Relaxed crystal structures

ScNiGeSi (Cmcm), relaxed in r2SCAN:
{"group": "Cmcm", "cell": {"a": 3.799, "b": 16.962, "c": 3.848}, "sites": [["Sc", "4c", 0, 0.098, 0.25], ["Ni", "4c", 0, 0.3329, 0.25], ["Si", "4c", 0, 0.4609, 0.25], ["Ge", "4c", 0, 0.7488, 0.25]]}

Sc2Ni3BeSi4 (Ibam), no spin, relaxed in r2SCAN:
{"group": "Ibam", "cell": {"a": 9.268, "b": 10.611, "c": 5.472}, "sites": [["Sc", "8j", 0.2671, 0.3652, 0], ["Ni", "8j", 0.1056, 0.1307, 0], ["Ni", "4b", 0.5, 0, 0.25], ["Si", "8j", 0.3377, 0.1029, 0], ["Si", "8g", 0, 0.2685, 0.25], ["Be", "4a", 0, 0, 0.25]]}

Mg2Ni3Si5 (Ibam), no spin, relaxed in r2SCAN:
{"group": "Ibam", "cell": {"a": 10.396, "b": 10.219, "c": 5.227}, "sites": [["Mg", "8j", 0.258, 0.3669, 0], ["Ni", "8j", 0.1357, 0.1264, 0], ["Ni", "4b", 0.5, 0, 0.25], ["Si", "8j", 0.3529, 0.1106, 0], ["Si", "8g", 0, 0.2529, 0.25], ["Si", "4a", 0, 0, 0.25]]}

YScNi2Si4 (Pmma), relaxed in r2SCAN:
{"group": "Pmma", "cell": {"a": 3.895, "b": 3.88, "c": 16.362}, "sites": [["Sc", "2e", 0.25, 0, 0.1018], ["Y", "2f", 0.25, 0.5, 0.6077], ["Ni", "2e", 0.25, 0, 0.321], ["Ni", "2f", 0.25, 0.5, 0.8275], ["Si", "2e", 0.25, 0, 0.4592], ["Si", "2f", 0.25, 0.5, 0.961], ["Si", "2e", 0.25, 0, 0.7544], ["Si", "2f", 0.25, 0.5, 0.2445]]}
